Relaxed surfaces of RhPtAs4 (P21/c)

Miller indices refer to the conventional cell with roughly a = 6.0 Å, b = 6.0 Å, c = 6.0 Å, beta = 90.0°. A slab's termination, or an adsorbate's site, needn't be the most stable one. Unless it was free, the lattice is the bulk crystal's, which may come from another functional.

A (010) slab (16 As, 4 Pt and 4 Rh atoms), relaxed in r2SCAN:
24
Lattice="5.9796 0 0 -0.0069 5.9867 0 0 0 24.7385" pbc="T T F"
As 2.23 2.22 7.235
As 0.788 5.235 7.595
Rh 2.961 0.054 8.016
Pt 0.026 3.003 8.05
As 3.634 3.721 8.541
As 5.209 0.767 8.552
As 2.282 0.693 10.22
As 0.711 3.726 10.311
Pt 3.008 2.989 10.891
Rh 0.007 5.976 10.855
As 5.275 2.234 11.551
As 3.723 5.303 11.588
As 2.285 2.234 13.187
As 0.733 5.303 13.15
Pt 0.018 2.989 13.848
Rh 2.997 5.976 13.883
As 3.7 3.726 14.427
As 5.272 0.693 14.518
As 2.219 0.767 16.187
As 0.644 3.721 16.198
Rh 5.951 0.054 16.722
Pt 3.016 3.003 16.689
As 3.778 5.235 17.144
As 5.22 2.22 17.504

A (010) slab with O added as an adsorbate (32 As, 1 O, 8 Pt and 8 Rh atoms), relaxed in r2SCAN with the first 24 atoms held:
49
Lattice="5.9727 5.9867 0 -5.9865 5.9867 0 0 0 24.7385" pbc="T T F"
As -3.756 8.207 5.985
As 2.223 8.207 5.985
As -5.191 5.235 6.345
As 0.788 5.235 6.345
Pt 0.026 3.003 6.8
Rh -3.025 6.04 6.766
Rh 2.955 6.04 6.766
Pt 0.019 8.989 6.8
As -2.346 3.721 7.291
As 3.634 3.721 7.291
As -0.777 6.754 7.302
As 5.202 6.754 7.302
As -3.704 6.68 8.97
As 2.275 6.68 8.97
As 0.711 3.726 9.061
As 0.704 9.713 9.061
Pt -2.972 2.989 9.641
Rh -5.973 5.976 9.605
Rh 0.007 5.976 9.605
Pt -2.979 8.975 9.641
As -0.704 2.234 10.301
As -2.257 5.303 10.338
As 3.723 5.303 10.338
As -0.711 8.221 10.301
As -5.243 5.324 11.925
As 0.738 5.296 11.869
As 2.269 8.219 11.917
As -3.677 8.214 11.958
Pt 0.017 2.966 12.627
Rh 2.979 5.985 12.598
Pt 0.011 8.997 12.582
Rh -2.954 5.959 12.694
As -2.267 3.686 13.179
As 3.715 3.757 13.174
As -0.68 6.706 13.227
As 5.238 6.678 13.311
As 0.829 3.863 14.831
As 2.297 6.692 14.935
As -3.851 6.819 14.947
As 0.628 9.722 14.955
Pt -2.976 2.977 15.426
Rh 0.008 6.082 15.404
Pt -2.902 9.028 15.407
Rh 5.88 6.034 15.492
As -2.219 5.273 15.604
As 3.76 5.201 16.203
As -0.722 8.203 16.262
O 0.215 3.22 16.4
As -1.073 1.984 16.575

A (010) slab with O added as an adsorbate (32 As, 1 O, 8 Pt and 8 Rh atoms), relaxed in r2SCAN with the first 24 atoms held:
49
Lattice="5.9727 5.9867 0 -5.9865 5.9867 0 0 0 24.7385" pbc="T T F"
As -3.756 8.207 5.985
As 2.223 8.207 5.985
As -5.191 5.235 6.345
As 0.788 5.235 6.345
Pt 0.026 3.003 6.8
Rh -3.025 6.04 6.766
Rh 2.955 6.04 6.766
Pt 0.019 8.989 6.8
As -2.346 3.721 7.291
As 3.634 3.721 7.291
As -0.777 6.754 7.302
As 5.202 6.754 7.302
As -3.704 6.68 8.97
As 2.275 6.68 8.97
As 0.711 3.726 9.061
As 0.704 9.713 9.061
Pt -2.972 2.989 9.641
Rh -5.973 5.976 9.605
Rh 0.007 5.976 9.605
Pt -2.979 8.975 9.641
As -0.704 2.234 10.301
As -2.257 5.303 10.338
As 3.723 5.303 10.338
As -0.711 8.221 10.301
As -5.248 5.309 11.899
As 0.735 5.31 11.896
As -3.701 8.225 11.935
As 2.281 8.223 11.944
Pt 0.011 2.996 12.599
Rh -2.986 5.981 12.618
Rh 2.994 5.976 12.637
Pt 0.005 8.977 12.609
As -2.284 3.736 13.181
As 3.706 3.728 13.17
As -0.721 6.68 13.263
As 5.263 6.685 13.271
As -3.747 6.749 14.923
As 2.224 6.773 14.935
As 0.678 9.771 14.906
As 0.624 3.747 14.954
Pt -2.96 3.04 15.444
Pt 2.986 3.037 15.422
Rh -0.019 0.079 15.474
Rh -0.042 6.056 15.467
As 3.779 5.259 15.933
As -2.205 5.264 15.997
As -0.772 2.238 16.234
As -0.766 8.255 16.206
O -0.674 8.538 17.827

A (010) slab (32 As, 8 Pt and 8 Rh atoms), relaxed in r2SCAN with the first 24 atoms held:
48
Lattice="5.9727 5.9867 0 -5.9865 5.9867 0 0 0 24.7385" pbc="T T F"
As -3.756 8.207 5.985
As 2.223 8.207 5.985
As -5.191 5.235 6.345
As 0.788 5.235 6.345
Pt 0.026 3.003 6.8
Rh -3.025 6.04 6.766
Rh 2.955 6.04 6.766
Pt 0.019 8.989 6.8
As -2.346 3.721 7.291
As 3.634 3.721 7.291
As -0.777 6.754 7.302
As 5.202 6.754 7.302
As -3.704 6.68 8.97
As 2.275 6.68 8.97
As 0.711 3.726 9.061
As 0.704 9.713 9.061
Pt -2.972 2.989 9.641
Rh -5.973 5.976 9.605
Rh 0.007 5.976 9.605
Pt -2.979 8.975 9.641
As -0.704 2.234 10.301
As -2.257 5.303 10.338
As 3.723 5.303 10.338
As -0.711 8.221 10.301
As -5.249 5.312 11.912
As 0.736 5.299 11.886
As 2.258 8.221 11.921
As -3.683 8.229 11.959
Pt 0.018 2.98 12.594
Rh 2.977 5.989 12.605
Pt 0 8.989 12.598
Rh -2.969 5.967 12.676
As -2.276 3.705 13.147
As 3.686 3.756 13.215
As -0.696 6.693 13.249
As 5.242 6.671 13.281
As 0.648 3.73 14.938
As -3.84 6.812 14.933
As 2.273 6.695 14.951
As 0.621 9.714 14.953
Pt -2.981 2.995 15.405
Rh -0.022 6.045 15.443
Pt 3.01 3.039 15.459
Rh 5.907 6.042 15.476
As -2.23 5.266 15.675
As -0.785 2.24 16.229
As 3.766 5.231 16.161
As -0.777 8.193 16.217

A (010) slab with OH added as an adsorbate (32 As, 1 H, 1 O, 8 Pt and 8 Rh atoms), relaxed in r2SCAN with the first 24 atoms held:
50
Lattice="5.9727 5.9867 0 -5.9865 5.9867 0 0 0 24.7385" pbc="T T F"
As -3.756 8.207 5.985
As 2.223 8.207 5.985
As -5.191 5.235 6.345
As 0.788 5.235 6.345
Pt 0.026 3.003 6.8
Rh -3.025 6.04 6.766
Rh 2.955 6.04 6.766
Pt 0.019 8.989 6.8
As -2.346 3.721 7.291
As 3.634 3.721 7.291
As -0.777 6.754 7.302
As 5.202 6.754 7.302
As -3.704 6.68 8.97
As 2.275 6.68 8.97
As 0.711 3.726 9.061
As 0.704 9.713 9.061
Pt -2.972 2.989 9.641
Rh -5.973 5.976 9.605
Rh 0.007 5.976 9.605
Pt -2.979 8.975 9.641
As -0.704 2.234 10.301
As -2.257 5.303 10.338
As 3.723 5.303 10.338
As -0.711 8.221 10.301
As -5.251 5.307 11.9
As 0.727 5.311 11.904
As -3.713 8.228 11.927
As 2.28 8.232 11.949
Pt 0.001 2.998 12.598
Rh -2.999 5.99 12.628
Rh 2.998 5.975 12.647
Pt 0.004 8.977 12.602
As 3.693 3.724 13.165
As -2.303 3.755 13.188
As -0.73 6.677 13.277
As 5.265 6.688 13.271
As 0.638 3.723 14.947
As -3.753 6.724 14.889
As 2.189 6.784 14.929
As 0.636 9.726 14.951
Pt 2.991 3.002 15.428
Rh -0.035 0.066 15.481
Pt -2.968 3.035 15.455
Rh -0.032 6.045 15.469
As 3.758 5.249 15.83
As -2.227 5.261 16.079
As -0.776 2.236 16.246
As -0.787 8.21 16.22
O -2.594 5.381 17.837
H -2.086 6.109 18.218

A (001) slab (16 As, 4 Pt and 4 Rh atoms), relaxed in r2SCAN:
24
Lattice="5.9806 0 0 0 5.9867 0 0 0 24.7307" pbc="T T F"
As 0.768 3.811 7.264
As 3.771 5.259 7.583
Rh 5.954 0.008 8.007
Pt 2.95 3.05 8.052
As 5.285 2.333 8.525
As 2.188 0.761 8.556
As 5.287 5.311 10.219
As 2.262 3.741 10.299
Rh 3.008 0.004 10.85
Pt 5.969 2.992 10.889
As 3.682 2.251 11.536
As 0.738 0.701 11.6
As 3.728 5.31 13.131
As 0.692 3.76 13.194
Pt 2.979 3.019 13.842
Rh 0.018 0.02 13.881
As 5.252 2.27 14.432
As 2.297 0.7 14.512
As 2.295 3.678 16.205
As 5.178 5.25 16.175
Rh 2.964 0.016 16.724
Pt 5.94 2.961 16.679
As 0.781 0.752 17.148
As 3.759 2.2 17.467

A (001) slab with O added as an adsorbate (32 As, 1 O, 8 Pt and 8 Rh atoms), relaxed in r2SCAN with the first 24 atoms held:
49
Lattice="5.9806 5.9867 0 -5.9806 5.9867 0 0 0 24.7307" pbc="T T F"
As 0.768 3.811 6.014
As 0.768 9.798 6.014
As -2.209 5.259 6.333
As 3.771 5.259 6.333
Pt -3.03 3.05 6.802
Pt 2.95 3.05 6.802
Rh -0.026 5.995 6.757
Rh 5.954 5.995 6.757
As -0.695 2.333 7.275
As -3.793 6.747 7.306
As 2.188 6.747 7.306
As -0.695 8.319 7.275
As -3.719 3.741 9.049
As 2.262 3.741 9.049
As -0.694 5.311 8.969
As 5.287 5.311 8.969
Pt -0.011 2.992 9.639
Rh -2.973 5.991 9.6
Rh 3.008 5.991 9.6
Pt -0.011 8.979 9.639
As -5.243 6.688 10.35
As 0.738 6.688 10.35
As -2.298 8.238 10.286
As 3.682 8.238 10.286
As -2.258 5.334 11.904
As 3.732 5.294 11.854
As 0.699 9.75 11.917
As 0.666 3.758 11.971
Pt -2.981 3.017 12.622
Pt 2.957 3.018 12.578
Rh -5.977 5.986 12.594
Rh 0.025 6.027 12.69
As -0.751 8.275 13.133
As -0.732 2.244 13.233
As 2.334 6.692 13.246
As -3.733 6.704 13.265
As 2.138 9.831 14.847
As -0.89 5.153 14.924
As 5.228 5.331 14.914
As 2.259 3.664 14.968
Rh -3.087 6.049 15.444
Rh 2.972 5.975 15.432
Pt -0.112 8.983 15.363
Pt -0.05 2.87 15.472
As 0.73 6.7 15.61
As -2.25 8.21 16.2
As -5.211 6.692 16.263
O -3.172 3.216 16.402
As 3.972 7.851 16.56

A (001) slab with O added as an adsorbate (32 As, 1 O, 8 Pt and 8 Rh atoms), relaxed in r2SCAN with the first 24 atoms held:
49
Lattice="5.9806 5.9867 0 -5.9806 5.9867 0 0 0 24.7307" pbc="T T F"
As 0.768 3.811 6.014
As 0.768 9.798 6.014
As -2.209 5.259 6.333
As 3.771 5.259 6.333
Pt -3.03 3.05 6.802
Pt 2.95 3.05 6.802
Rh -0.026 5.995 6.757
Rh 5.954 5.995 6.757
As -0.695 2.333 7.275
As -3.793 6.747 7.306
As 2.188 6.747 7.306
As -0.695 8.319 7.275
As -3.719 3.741 9.049
As 2.262 3.741 9.049
As -0.694 5.311 8.969
As 5.287 5.311 8.969
Pt -0.011 2.992 9.639
Rh -2.973 5.991 9.6
Rh 3.008 5.991 9.6
Pt -0.011 8.979 9.639
As -5.243 6.688 10.35
As 0.738 6.688 10.35
As -2.298 8.238 10.286
As 3.682 8.238 10.286
As 0.687 3.759 11.946
As -2.255 5.31 11.881
As 3.723 5.306 11.885
As 0.687 9.744 11.939
Rh 0.01 0.011 12.621
Pt -3.003 3.013 12.595
Pt 2.978 3.006 12.609
Rh 0.013 6.011 12.619
As -0.727 2.263 13.182
As -0.733 8.255 13.178
As -3.699 6.679 13.262
As 2.289 6.68 13.27
As 2.253 3.717 14.919
As -0.791 5.266 14.907
As 5.186 5.27 14.914
As 2.295 9.672 14.964
Pt -0.056 2.969 15.426
Pt -0.036 8.95 15.417
Rh -3.031 5.988 15.467
Rh 2.948 6.001 15.487
As -5.205 6.748 15.974
As 0.764 6.737 15.967
As -2.257 8.191 16.196
As 3.747 8.174 16.192
O -2.3 8.486 17.817

A (001) slab (32 As, 8 Pt and 8 Rh atoms), relaxed in r2SCAN with the first 24 atoms held:
48
Lattice="5.9806 5.9867 0 -5.9806 5.9867 0 0 0 24.7307" pbc="T T F"
As 0.768 3.811 6.014
As 0.768 9.798 6.014
As -2.209 5.259 6.333
As 3.771 5.259 6.333
Pt -3.03 3.05 6.802
Pt 2.95 3.05 6.802
Rh -0.026 5.995 6.757
Rh 5.954 5.995 6.757
As -0.695 2.333 7.275
As -3.793 6.747 7.306
As 2.188 6.747 7.306
As -0.695 8.319 7.275
As -3.719 3.741 9.049
As 2.262 3.741 9.049
As -0.694 5.311 8.969
As 5.287 5.311 8.969
Pt -0.011 2.992 9.639
Rh -2.973 5.991 9.6
Rh 3.008 5.991 9.6
Pt -0.011 8.979 9.639
As -5.243 6.688 10.35
As 0.738 6.688 10.35
As -2.298 8.238 10.286
As 3.682 8.238 10.286
As -2.263 5.326 11.903
As 3.731 5.286 11.859
As 0.697 9.747 11.934
As 0.682 3.756 11.959
Pt -2.992 3.02 12.588
Pt 2.965 3.007 12.593
Rh -5.978 5.987 12.604
Rh 0.023 6.017 12.673
As -0.721 2.251 13.202
As 2.325 6.686 13.229
As -0.742 8.265 13.16
As -3.723 6.673 13.295
As -0.871 5.179 14.91
As 5.244 5.307 14.942
As 2.291 9.664 14.945
As 2.281 3.668 14.962
Pt -0.042 2.918 15.445
Rh 2.975 5.99 15.437
Pt -0.042 8.957 15.398
Rh -3.057 5.996 15.488
As 0.756 6.695 15.673
As -5.211 6.735 16.18
As -2.215 8.17 16.157
As 3.738 8.161 16.216

A (001) slab with OH added as an adsorbate (32 As, 1 H, 1 O, 8 Pt and 8 Rh atoms), relaxed in r2SCAN with the first 24 atoms held:
50
Lattice="5.9806 5.9867 0 -5.9806 5.9867 0 0 0 24.7307" pbc="T T F"
As 0.768 3.811 6.014
As 0.768 9.798 6.014
As -2.209 5.259 6.333
As 3.771 5.259 6.333
Pt -3.03 3.05 6.802
Pt 2.95 3.05 6.802
Rh -0.026 5.995 6.757
Rh 5.954 5.995 6.757
As -0.695 2.333 7.275
As -3.793 6.747 7.306
As 2.188 6.747 7.306
As -0.695 8.319 7.275
As -3.719 3.741 9.049
As 2.262 3.741 9.049
As -0.694 5.311 8.969
As 5.287 5.311 8.969
Pt -0.011 2.992 9.639
Rh -2.973 5.991 9.6
Rh 3.008 5.991 9.6
Pt -0.011 8.979 9.639
As -5.243 6.688 10.35
As 0.738 6.688 10.35
As -2.298 8.238 10.286
As 3.682 8.238 10.286
As 0.687 3.766 11.933
As -2.263 5.307 11.89
As 3.721 5.311 11.886
As 0.681 9.739 11.949
Rh 0.01 0.018 12.618
Pt 2.973 3.017 12.591
Rh 0.004 5.997 12.614
Pt 2.975 8.993 12.617
As -0.727 2.269 13.16
As -0.735 8.252 13.2
As -3.697 6.688 13.268
As 2.268 6.674 13.266
As 2.281 3.691 14.95
As -3.748 3.752 14.923
As -0.782 5.301 14.924
As 5.196 5.277 14.922
Pt -0.034 2.978 15.426
Pt -0.054 8.954 15.441
Rh -3.029 6.026 15.482
Rh 2.945 5.982 15.478
As 0.767 0.768 16.015
As 0.773 6.747 16.044
As 3.718 8.193 16.053
As -2.236 8.192 16.214
O 3.503 8.451 17.824
H -2.059 3.293 18.086

A (100) slab (16 As, 4 Pt and 4 Rh atoms), relaxed in r2SCAN with the first 12 atoms held:
24
Lattice="5.9796 0 0 0 5.9806 0 0 0 24.7132" pbc="T T F"
As 2.172 3.744 5.967
As 5.161 5.227 5.967
Pt 5.942 3.021 6.765
Pt 2.952 5.95 6.765
As 0.635 0.66 7.299
As 3.624 2.331 7.299
As 0.705 3.704 8.973
As 3.694 5.267 8.973
Rh 5.973 0 9.64
Rh 2.983 2.99 9.64
As 2.271 0.714 10.306
As 5.261 2.276 10.306
As 2.309 3.696 11.885
As 5.299 5.274 11.885
Pt 0.022 3 12.624
Pt 3.012 5.97 12.624
As 0.708 0.681 13.288
As 3.698 2.309 13.288
As 0.809 3.702 14.969
As 3.799 5.269 14.969
Rh 0.085 0.009 15.512
Rh 3.075 2.982 15.512
As 2.255 0.809 16.029
As 5.245 2.181 16.029

A (100) slab (16 As, 4 Pt and 4 Rh atoms), relaxed in r2SCAN with the first 12 atoms held:
24
Lattice="5.9796 0 0 0 5.9806 0 0 0 24.7132" pbc="T T F"
As 2.2 0.808 6.12
As 5.19 2.183 6.12
Rh 0.026 0.003 6.654
Rh 3.016 2.987 6.654
As 0.744 3.691 7.224
As 3.734 5.28 7.224
As 0.672 0.679 8.853
As 3.661 2.312 8.853
Pt 2.979 0 9.58
Pt 5.969 2.99 9.58
As 2.297 3.669 10.306
As 5.287 5.302 10.306
As 2.262 0.731 11.9
As 5.252 2.259 11.9
Rh 5.978 0.014 12.557
Rh 2.989 2.977 12.557
As 0.742 3.729 13.157
As 3.731 5.242 13.157
As 0.69 0.669 14.883
As 3.68 2.321 14.883
Pt 0.018 3.029 15.393
Pt 3.008 5.942 15.393
As 2.222 3.745 16.19
As 5.212 5.226 16.19

A (100) slab with O added as an adsorbate (32 As, 1 O, 8 Pt and 8 Rh atoms), relaxed in r2SCAN with the first 24 atoms held:
49
Lattice="5.9796 5.9806 0 -5.9796 5.9806 0 0 0 24.7132" pbc="T T F"
As -0.79 2.183 6.12
As -3.78 6.788 6.12
As 2.2 6.788 6.12
As -0.79 8.163 6.12
Rh -2.964 2.987 6.654
Rh -5.954 5.983 6.654
Rh 0.026 5.983 6.654
Rh -2.964 8.968 6.654
As 0.744 3.691 7.224
As -2.246 5.28 7.224
As 3.734 5.28 7.224
As 0.744 9.671 7.224
As 0.672 0.679 8.853
As 0.672 6.659 8.853
As -2.318 8.292 8.853
As 3.661 8.292 8.853
Pt -0.01 2.99 9.58
Pt -3 5.981 9.58
Pt 2.979 5.981 9.58
Pt -0.01 8.971 9.58
As 2.297 3.669 10.306
As -0.692 5.302 10.306
As 5.287 5.302 10.306
As 2.297 9.65 10.306
As -0.749 2.29 11.909
As -3.74 6.721 11.866
As 2.268 6.715 11.925
As -0.753 8.217 11.858
Rh 0.014 5.996 12.54
Rh -2.992 8.957 12.546
Rh 5.951 6.004 12.584
Rh 2.953 9.006 12.663
As 0.757 3.747 13.135
As -2.22 5.293 13.083
As 0.657 9.736 13.108
As 3.735 5.23 13.176
As 0.8 0.819 14.754
As 0.67 6.605 14.899
As 3.827 8.077 14.856
As -2.352 8.324 14.888
Pt -2.919 5.988 15.32
Pt 0.042 3.08 15.365
Pt 2.985 5.829 15.433
Pt -0.061 8.959 15.367
As 2.238 9.683 15.459
O 0.175 0.207 16.337
As 2.16 3.696 16.332
As -0.787 5.251 16.268
As -1.024 10.859 16.554

A (100) slab with O added as an adsorbate (32 As, 1 O, 8 Pt and 8 Rh atoms), relaxed in r2SCAN with the first 24 atoms held:
49
Lattice="5.9796 5.9806 0 -5.9796 5.9806 0 0 0 24.7132" pbc="T T F"
As -0.79 2.183 6.12
As -3.78 6.788 6.12
As 2.2 6.788 6.12
As -0.79 8.163 6.12
Rh -2.964 2.987 6.654
Rh -5.954 5.983 6.654
Rh 0.026 5.983 6.654
Rh -2.964 8.968 6.654
As 0.744 3.691 7.224
As -2.246 5.28 7.224
As 3.734 5.28 7.224
As 0.744 9.671 7.224
As 0.672 0.679 8.853
As 0.672 6.659 8.853
As -2.318 8.292 8.853
As 3.661 8.292 8.853
Pt -0.01 2.99 9.58
Pt -3 5.981 9.58
Pt 2.979 5.981 9.58
Pt -0.01 8.971 9.58
As 2.297 3.669 10.306
As -0.692 5.302 10.306
As 5.287 5.302 10.306
As 2.297 9.65 10.306
As -0.737 2.263 11.907
As -3.718 6.708 11.9
As 2.259 6.714 11.895
As -0.734 8.244 11.893
Rh -2.99 8.965 12.547
Rh -0.004 0.008 12.58
Rh -0.002 5.995 12.562
Rh 2.981 8.963 12.568
As 3.733 5.248 13.14
As 0.741 3.729 13.154
As -2.246 5.245 13.16
As 0.73 9.715 13.154
As -5.25 6.7 14.83
As -2.296 2.312 14.89
As 0.666 6.611 14.897
As -2.313 8.297 14.859
Pt 0.028 3.037 15.4
Pt 2.994 5.927 15.387
Pt -2.962 5.951 15.4
Pt 0.018 8.972 15.386
As -0.742 11.211 16.147
As 2.232 3.741 16.21
As -0.777 5.208 16.231
As 2.211 9.728 16.156
O -0.594 11.351 17.777

A (100) slab with O added as an adsorbate (32 As, 1 O, 8 Pt and 8 Rh atoms), relaxed in r2SCAN with the first 24 atoms held:
49
Lattice="5.9796 5.9806 0 -5.9796 5.9806 0 0 0 24.7132" pbc="T T F"
As 2.172 3.744 5.967
As -0.818 5.227 5.967
As 5.161 5.227 5.967
As 2.172 9.725 5.967
Pt -0.038 3.021 6.765
Pt -3.027 5.95 6.765
Pt 2.952 5.95 6.765
Pt -0.038 9.002 6.765
As 0.635 0.66 7.299
As 0.635 6.64 7.299
As -2.355 8.311 7.299
As 3.624 8.311 7.299
As 0.705 3.704 8.973
As -2.285 5.267 8.973
As 3.694 5.267 8.973
As 0.705 9.685 8.973
Rh 2.983 2.99 9.64
Rh -0.007 5.981 9.64
Rh 5.973 5.981 9.64
Rh 2.983 8.971 9.64
As -0.718 2.276 10.306
As -3.708 6.694 10.306
As 2.271 6.694 10.306
As -0.718 8.257 10.306
As -3.673 3.698 11.88
As 2.314 3.692 11.89
As -0.68 5.279 11.882
As -0.684 11.257 11.885
Pt 0.022 3.002 12.628
Pt -2.969 5.981 12.614
Pt 3.007 5.977 12.626
Pt 0.021 8.984 12.626
As -2.284 2.315 13.282
As -5.275 6.664 13.29
As 0.697 6.672 13.291
As -2.27 8.296 13.289
As -2.173 5.255 14.945
As 0.794 9.669 14.927
As 0.806 3.694 14.989
As 3.809 5.261 14.967
Rh -2.903 2.983 15.501
Rh -5.878 5.981 15.519
Rh 0.084 5.976 15.492
Rh -2.886 8.952 15.491
As -0.729 2.174 16.035
As -3.699 6.781 15.97
As 2.248 6.79 15.999
As -0.692 8.183 16.234
O -0.539 8.419 17.86

A (100) slab (32 As, 8 Pt and 8 Rh atoms), relaxed in r2SCAN with the first 24 atoms held:
48
Lattice="5.9796 5.9806 0 -5.9796 5.9806 0 0 0 24.7132" pbc="T T F"
As -0.79 2.183 6.12
As -3.78 6.788 6.12
As 2.2 6.788 6.12
As -0.79 8.163 6.12
Rh -2.964 2.987 6.654
Rh -5.954 5.983 6.654
Rh 0.026 5.983 6.654
Rh -2.964 8.968 6.654
As 0.744 3.691 7.224
As -2.246 5.28 7.224
As 3.734 5.28 7.224
As 0.744 9.671 7.224
As 0.672 0.679 8.853
As 0.672 6.659 8.853
As -2.318 8.292 8.853
As 3.661 8.292 8.853
Pt -0.01 2.99 9.58
Pt -3 5.981 9.58
Pt 2.979 5.981 9.58
Pt -0.01 8.971 9.58
As 2.297 3.669 10.306
As -0.692 5.302 10.306
As 5.287 5.302 10.306
As 2.297 9.65 10.306
As -0.734 2.288 11.916
As -3.739 6.72 11.883
As 2.258 6.715 11.913
As -0.753 8.21 11.86
Rh -0.02 0.028 12.547
Rh 0.01 5.993 12.552
Rh -2.991 8.953 12.555
Rh -3.02 3.02 12.656
As 3.723 5.234 13.147
As -2.224 5.284 13.104
As 0.667 9.732 13.073
As 0.754 3.725 13.18
As -5.319 6.631 14.871
As 0.651 6.599 14.894
As 3.824 8.083 14.852
As -2.37 8.302 14.911
Pt -2.98 5.957 15.349
Pt -0.064 8.961 15.343
Pt 0.027 3.018 15.416
Pt 2.983 5.857 15.403
As 2.223 9.666 15.469
As -0.819 5.208 16.216
As -0.781 11.151 16.23
As 2.178 3.724 16.3

A (100) slab with OH added as an adsorbate (32 As, 1 H, 1 O, 8 Pt and 8 Rh atoms), relaxed in r2SCAN with the first 24 atoms held:
50
Lattice="5.9796 5.9806 0 -5.9796 5.9806 0 0 0 24.7132" pbc="T T F"
As -0.79 2.183 6.12
As -3.78 6.788 6.12
As 2.2 6.788 6.12
As -0.79 8.163 6.12
Rh -2.964 2.987 6.654
Rh -5.954 5.983 6.654
Rh 0.026 5.983 6.654
Rh -2.964 8.968 6.654
As 0.744 3.691 7.224
As -2.246 5.28 7.224
As 3.734 5.28 7.224
As 0.744 9.671 7.224
As 0.672 0.679 8.853
As 0.672 6.659 8.853
As -2.318 8.292 8.853
As 3.661 8.292 8.853
Pt -0.01 2.99 9.58
Pt -3 5.981 9.58
Pt 2.979 5.981 9.58
Pt -0.01 8.971 9.58
As 2.297 3.669 10.306
As -0.692 5.302 10.306
As 5.287 5.302 10.306
As 2.297 9.65 10.306
As -0.73 2.264 11.907
As -3.717 6.706 11.9
As 2.256 6.722 11.887
As -0.734 8.244 11.898
Rh -0.006 0.006 12.586
Rh -0.001 5.998 12.554
Rh -2.994 8.963 12.555
Rh 2.988 8.963 12.56
As 3.726 5.251 13.122
As 0.747 9.707 13.148
As 0.742 3.738 13.155
As -2.244 5.249 13.166
As 0.731 0.756 14.838
As -2.313 2.334 14.89
As 0.666 6.651 14.882
As -2.321 8.303 14.878
Pt 0.004 3.063 15.401
Pt -2.978 5.954 15.404
Pt 2.972 5.951 15.387
Pt 0.013 8.978 15.403
As 5.213 5.233 16
As 2.209 3.761 16.217
As -0.789 5.234 16.223
As 2.202 9.73 16.189
O -0.533 11.375 17.773
H 4.959 6.159 18.103

A (100) slab with OH added as an adsorbate (32 As, 1 H, 1 O, 8 Pt and 8 Rh atoms), relaxed in r2SCAN with the first 24 atoms held:
50
Lattice="5.9796 5.9806 0 -5.9796 5.9806 0 0 0 24.7132" pbc="T T F"
As 2.172 3.744 5.967
As -0.818 5.227 5.967
As 5.161 5.227 5.967
As 2.172 9.725 5.967
Pt -0.038 3.021 6.765
Pt -3.027 5.95 6.765
Pt 2.952 5.95 6.765
Pt -0.038 9.002 6.765
As 0.635 0.66 7.299
As 0.635 6.64 7.299
As -2.355 8.311 7.299
As 3.624 8.311 7.299
As 0.705 3.704 8.973
As -2.285 5.267 8.973
As 3.694 5.267 8.973
As 0.705 9.685 8.973
Rh 2.983 2.99 9.64
Rh -0.007 5.981 9.64
Rh 5.973 5.981 9.64
Rh 2.983 8.971 9.64
As -0.718 2.276 10.306
As -3.708 6.694 10.306
As 2.271 6.694 10.306
As -0.718 8.257 10.306
As -3.669 3.697 11.881
As 2.314 3.699 11.885
As -0.68 5.279 11.883
As -0.68 11.259 11.889
Pt 0.024 3.005 12.623
Pt -2.968 5.979 12.62
Pt 3.012 5.977 12.625
Pt 0.023 8.984 12.631
As -2.279 2.318 13.287
As -5.273 6.672 13.29
As 0.706 6.668 13.286
As -2.273 8.3 13.282
As 0.811 9.7 14.925
As 0.81 3.711 14.974
As -2.181 5.269 14.965
As 3.809 5.274 14.975
Rh -2.905 2.989 15.507
Rh -5.887 6.003 15.519
Rh 0.081 5.984 15.5
Rh -2.894 8.967 15.495
As -0.733 2.194 16.041
As -3.711 6.801 16.006
As 2.247 6.794 16.012
As -0.697 8.195 16.098
O -0.37 8.425 17.864
H -0.809 9.227 18.17
